Relaxed surfaces of TiSc2S5 (C2)

Miller indices refer to the conventional cell with roughly a = 12.7 Å, b = 3.6 Å, c = 9.1 Å, beta = 124.2°. A slab's termination, or an adsorbate's site, needn't be the most stable one. Unless it was free, the lattice is the bulk crystal's, which may come from another functional.

A (100) slab (15 S, 6 Sc and 3 Ti atoms), relaxed in r2SCAN:
24
Lattice="3.5793 0 0 0 9.124 0 0 0 29.3045" pbc="T T F"
S 0.016 0.394 7.567
S 1.81 3.293 8.399
Sc 1.807 8.231 8.74
S 0.019 6.48 9.317
Ti 0.002 1.959 9.357
Sc 1.81 4.924 10.332
S 1.813 0.706 10.536
S 0.019 3.461 11.347
S 1.809 6.088 12.698
Sc 0.011 4.583 13.714
S 3.578 8.912 13.662
S 1.8 2.996 14.652
Ti 1.936 7.558 14.652
Sc 0.011 1.41 15.591
S 3.578 6.204 15.642
S 1.809 9.029 16.606
S 0.019 2.531 17.958
S 1.813 5.286 18.769
Sc 1.81 1.068 18.972
Ti 0.002 4.033 19.948
S 0.019 8.637 19.988
Sc 1.807 6.886 20.565
S 1.81 2.699 20.906
S 0.016 5.598 21.737
